Relaxed point defects in Zr2TiO6 (P42/mnm)

Each is one defect in a periodic cell, named by the atoms that it adds and removes. Nearby atoms may have rearranged, and its site needn't be the most stable one. Unless it was free, the lattice is the bulk crystal's, which may come from another functional.

Pb in place of one Zr atom (O48PbTi8Zr15), loosely relaxed in r2SCAN:
72
Lattice="-9.5525 0 0 0 -9.5525 0 -4.7763 -4.7763 9.4725" pbc="T T T"
Ti -4.777 -4.777 0.009
O -8.633 -0.924 1.447
O -5.68 -8.635 1.489
O -0.927 -8.629 1.456
O -8.637 -5.676 1.488
O -3.871 -5.683 1.484
O -5.685 -3.869 1.487
O -0.911 -3.867 1.49
O -3.87 -0.908 1.489
Zr -7.156 -7.151 1.565
Zr -2.39 -7.17 1.581
Zr -7.174 -2.389 1.579
Zr -2.394 -2.389 1.562
Zr -4.782 -9.548 3.147
Zr -9.557 -4.773 3.147
Zr -4.775 -4.772 3.141
O -11.053 -11.053 3.237
O -6.259 -11.031 3.239
Pb -9.55 -9.549 3.162
O -3.298 -8.07 3.242
O -8.048 -8.048 3.233
O -11.035 -6.255 3.239
O -6.254 -6.253 3.237
O -8.073 -3.295 3.241
O -3.296 -3.296 3.234
O -3.801 -10.531 4.731
O -5.751 -8.571 4.737
Ti -7.158 -7.151 4.742
Ti -2.396 -7.154 4.735
O -8.572 -5.749 4.732
O -3.805 -5.745 4.73
O -10.532 -3.799 4.736
O -5.747 -3.802 4.731
Ti -7.157 -2.39 4.732
Ti -2.397 -2.39 4.738
O -8.539 -10.564 4.792
O -10.565 -8.537 4.795
O -11.032 -11.029 6.22
O -6.24 -11.043 6.234
O -8.075 -8.071 6.217
O -3.311 -8.057 6.235
O -6.255 -6.252 6.23
O -11.045 -6.236 6.234
O -8.059 -3.309 6.236
O -3.299 -3.297 6.228
Zr -9.557 -9.548 6.344
Zr -4.775 -9.549 6.321
Zr -9.552 -4.771 6.321
Zr -4.778 -4.773 6.306
Zr -11.941 -11.94 7.882
Zr -7.168 -11.933 7.888
Zr -11.935 -7.164 7.887
Zr -7.169 -7.168 7.885
O -10.462 -13.414 7.977
O -5.683 -13.416 7.975
O -13.416 -10.459 7.975
O -8.641 -10.457 7.976
O -10.461 -8.637 7.977
O -5.693 -8.645 7.975
O -13.42 -5.68 7.973
O -8.649 -5.69 7.974
Ti -4.775 -4.774 9.426
O -12.917 -12.913 9.467
O -8.145 -12.918 9.463
O -10.956 -10.953 9.456
O -6.184 -10.957 9.47
Ti -4.779 -9.555 9.469
O -12.919 -8.143 9.463
O -8.148 -8.144 9.463
O -10.959 -6.183 9.47
O -6.193 -6.188 9.46
Ti -9.554 -4.777 9.469

Pb in place of one Zr atom (O48PbTi8Zr15, charge +2), loosely relaxed in r2SCAN:
72
Lattice="-9.5525 0 0 0 -9.5525 0 -4.7763 -4.7763 9.4725" pbc="T T T"
O -3.408 -8.159 0.008
O -8.107 -8.089 0.014
Ti -4.733 -4.718 0.014
O -8.171 -3.351 0
O -6.19 -1.424 0.001
O -1.384 -1.403 0.021
Ti -4.81 -0.039 0.061
O -8.64 -5.653 1.444
O -5.736 -8.68 1.547
O -0.912 -8.604 1.477
Zr -7.083 -7.054 1.525
O -3.855 -5.654 1.465
O -5.682 -3.871 1.497
O -0.95 -3.888 1.455
O -3.871 -0.93 1.482
O -8.57 -0.827 1.528
Zr -2.418 -7.175 1.574
Zr -7.189 -2.402 1.582
Zr -2.381 -2.379 1.567
Zr -4.733 -9.626 3.144
Zr -4.74 -4.759 3.149
Zr -9.65 -4.734 3.057
O -11.05 -11.08 3.24
O -6.231 -11.089 3.248
Pb -9.625 -9.533 3.187
O -3.305 -8.1 3.247
O -6.126 -6.329 3.245
O -11.107 -6.229 3.23
O -3.254 -3.308 3.248
O -8.085 -3.355 3.259
O -8.319 -7.598 3.398
O -8.587 -6.355 4.16
Ti -11.923 -11.932 4.747
O -8.497 -10.506 4.745
O -5.757 -8.653 4.704
Ti -2.424 -7.146 4.729
O -10.49 -3.853 4.731
O -5.727 -3.801 4.736
Ti -7.154 -2.417 4.723
O -3.775 -10.562 4.767
O -10.587 -8.547 4.826
Ti -6.876 -7.193 4.838
O -3.805 -5.739 4.772
O -10.956 -11.057 6.215
O -6.27 -11.067 6.242
O -3.36 -8.05 6.23
O -7.989 -8.047 6.22
O -11.011 -6.258 6.229
O -6.256 -6.175 6.243
O -8.071 -3.405 6.201
Zr -4.79 -9.585 6.347
Zr -4.724 -4.702 6.33
O -3.237 -3.292 6.251
Zr -9.49 -9.516 6.352
Zr -9.716 -4.671 6.466
Zr -7.207 -11.977 7.887
Zr -11.94 -11.857 7.887
Zr -11.963 -7.205 7.886
Zr -7.169 -7.113 7.919
O -10.505 -13.387 8.037
O -5.661 -13.399 8.007
O -8.638 -10.462 7.983
O -13.417 -10.444 7.966
O -10.455 -8.639 7.966
O -5.702 -8.634 7.962
O -13.394 -5.653 7.991
O -8.682 -5.669 7.978
Ti -14.267 -14.285 9.437
O -6.196 -10.975 9.444
Ti -4.813 -9.577 9.445
O -10.947 -10.928 9.47
O -8.149 -8.11 9.454

Pb in place of one Zr atom (O48PbTi8Zr15, charge -2), loosely relaxed in r2SCAN:
72
Lattice="-9.5525 0 0 0 -9.5525 0 -4.7763 -4.7763 9.4725" pbc="T T T"
O -0.961 -8.578 1.241
O -8.579 -0.962 1.23
O -5.665 -8.621 1.492
O -8.629 -5.663 1.497
O -3.858 -5.681 1.477
O -5.68 -3.855 1.483
O -0.911 -3.868 1.495
O -3.875 -0.906 1.498
Zr -2.382 -7.162 1.583
Zr -7.126 -7.117 1.567
Zr -7.164 -2.383 1.583
Zr -2.418 -2.407 1.564
O -11.154 -11.156 3.244
O -6.284 -10.989 3.237
Pb -9.537 -9.551 3.165
Zr -4.781 -9.532 3.16
O -3.265 -8.089 3.237
O -7.925 -7.944 3.242
O -10.999 -6.272 3.234
O -6.21 -6.205 3.223
Zr -9.554 -4.761 3.159
Zr -4.767 -4.77 3.156
O -8.096 -3.259 3.239
O -3.322 -3.327 3.226
O -3.808 -10.524 4.729
O -5.728 -8.563 4.746
Ti -7.153 -7.143 4.713
O -8.567 -5.732 4.73
O -3.797 -5.739 4.718
O -10.524 -3.803 4.743
O -5.738 -3.795 4.713
Ti -2.396 -2.387 4.712
Ti -7.157 -11.925 4.757
Ti -11.931 -7.154 4.76
O -8.448 -10.643 5.031
O -10.641 -8.446 5.01
O -11.033 -11.021 6.216
O -8.065 -8.055 6.21
O -6.242 -6.236 6.244
O -3.303 -3.296 6.243
O -6.165 -11.071 6.265
Zr -9.554 -9.539 6.349
Zr -4.763 -9.546 6.322
O -3.363 -8.021 6.264
O -11.067 -6.169 6.263
Zr -9.542 -4.768 6.321
Zr -4.774 -4.763 6.297
O -8.015 -3.371 6.266
O -5.683 -13.403 7.918
Zr -11.948 -11.95 7.861
Zr -7.143 -11.947 7.879
Zr -11.955 -7.133 7.878
Zr -7.144 -7.146 7.864
O -13.407 -5.68 7.914
O -10.447 -13.402 7.979
O -8.631 -10.455 8.002
O -13.401 -10.444 7.983
O -10.46 -8.624 8.002
O -5.689 -8.644 7.979
O -8.648 -5.691 7.98
O -10.944 -10.941 9.442
O -8.149 -8.147 9.443
Ti -9.548 -14.325 9.47
O -12.882 -12.878 9.465
O -8.164 -12.906 9.458
O -6.183 -10.925 9.463
Ti -9.545 -9.544 9.464
Ti -4.775 -9.546 9.47
O -12.905 -8.164 9.461
O -10.928 -6.182 9.465
O -6.212 -6.205 9.458
Ti -4.775 -4.767 9.453

Pb in place of one Zr atom (O48PbTi8Zr15, charge -1, atomic moments summing to 0.9 μB), loosely relaxed in r2SCAN:
72
Lattice="-9.5525 0 0 0 -9.5525 0 -4.7763 -4.7763 9.4725" pbc="T T T"
Ti -4.769 -4.768 -0.001
O -8.601 -0.938 1.341
O -0.938 -8.599 1.351
O -5.668 -8.625 1.491
O -8.63 -5.664 1.494
O -3.861 -5.678 1.481
O -5.677 -3.86 1.487
O -0.909 -3.865 1.492
O -3.872 -0.905 1.493
Zr -2.384 -7.158 1.586
Zr -7.136 -7.128 1.568
Zr -7.158 -2.385 1.583
Zr -2.405 -2.396 1.568
O -11.094 -11.096 3.243
O -6.267 -11.006 3.238
Pb -9.538 -9.549 3.165
Zr -4.777 -9.536 3.155
O -3.279 -8.077 3.238
O -7.991 -7.995 3.242
O -11.013 -6.258 3.237
O -6.227 -6.229 3.232
Zr -9.552 -4.762 3.155
Zr -4.765 -4.771 3.157
O -8.084 -3.271 3.239
O -3.306 -3.309 3.23
Ti -7.154 -11.932 4.745
O -3.8 -10.524 4.729
O -5.738 -8.564 4.741
Ti -11.934 -7.152 4.746
Ti -7.158 -7.149 4.725
O -8.565 -5.737 4.73
O -3.797 -5.74 4.727
O -10.525 -3.797 4.74
O -5.741 -3.795 4.72
Ti -2.388 -2.381 4.722
O -8.49 -10.599 4.907
O -10.599 -8.489 4.896
O -6.201 -11.052 6.247
O -11.03 -11.02 6.216
O -8.069 -8.06 6.214
O -3.33 -8.039 6.247
O -11.05 -6.204 6.246
O -6.246 -6.239 6.233
O -8.036 -3.335 6.248
O -3.297 -3.291 6.232
Zr -9.553 -9.539 6.348
Zr -4.766 -9.545 6.318
Zr -9.543 -4.768 6.318
Zr -4.774 -4.763 6.305
O -5.68 -13.407 7.947
Zr -11.945 -11.945 7.87
Zr -7.149 -11.942 7.88
Zr -11.949 -7.141 7.882
Zr -7.147 -7.147 7.869
O -13.411 -5.676 7.943
O -10.451 -13.405 7.977
O -8.634 -10.453 7.989
O -13.406 -10.447 7.978
O -10.458 -8.628 7.991
O -5.686 -8.64 7.977
O -8.644 -5.685 7.977
O -10.948 -10.944 9.448
Ti -9.548 -14.323 9.47
Ti -4.773 -14.319 9.459
O -12.895 -12.89 9.466
O -8.15 -12.909 9.463
O -6.181 -10.939 9.466
Ti -14.326 -9.547 9.469
O -12.91 -8.149 9.463
O -8.144 -8.141 9.452
O -10.941 -6.18 9.467
O -6.201 -6.195 9.462
